Relaxed crystal structures

Zr4CoP (P4/mcc), relaxed in r2SCAN:
{"group": "P4/mcc", "cell": {"a": 6.385, "c": 5.461}, "sites": [["Zr", "8m", 0.1588, 0.3306, 0], ["Co", "2a", 0, 0, 0.25], ["P", "2c", 0.5, 0.5, 0.25]]}

CoZr2PTe2 (R-3m), relaxed in r2SCAN:
{"group": "R-3m", "cell": {"a": 3.921, "c": 28.233}, "sites": [["P", "3a", 0, 0, 0], ["Co", "3b", 0, 0, 0.5], ["Zr", "6c", 0, 0, 0.3805], ["Te", "6c", 0, 0, 0.2178]]}

CoZr2GeTe2 (P-4m2), relaxed in r2SCAN:
{"group": "P-4m2", "cell": {"a": 3.769, "c": 9.687}, "sites": [["Co", "1a", 0, 0, 0], ["Ge", "1b", 0.5, 0.5, 0], ["Zr", "2g", 0, 0.5, 0.2075], ["Te", "2g", 0, 0.5, 0.6585]]}

CoZr2SnTe2 (P-4m2), relaxed in r2SCAN:
{"group": "P-4m2", "cell": {"a": 3.959, "c": 8.605}, "sites": [["Co", "1a", 0, 0, 0], ["Sn", "1b", 0.5, 0.5, 0], ["Zr", "2g", 0, 0.5, 0.2514], ["Te", "2g", 0, 0.5, 0.6301]]}
